Relaxed structures from a DFT study of gaseous NbI4; name: niobium tetraiodide

They can include metastable forms and fragments. An ion may have rearranged or come apart. Learned potentials proposed many of the starting structures.

The cation of NbI4 (4 I and 1 Nb atoms, charge +1, singlet), relaxed in ωB97X-D3(BJ):
5
pbc="F F F"
Nb -0.001 0.003 0
I 0.931 -1.965 -1.258
I 1.538 1.973 -0.272
I -0.193 -0.584 2.437
I -2.275 0.574 -0.907

The anion of NbI4 (4 I and 1 Nb atoms, charge -1, triplet), relaxed in ωB97X-D3(BJ):
5
pbc="F F F"
Nb -0.001 -0.001 0
I 0.993 -2.13 -1.269
I 1.519 2.131 -0.526
I -0.017 -0.458 2.632
I -2.495 0.458 -0.838
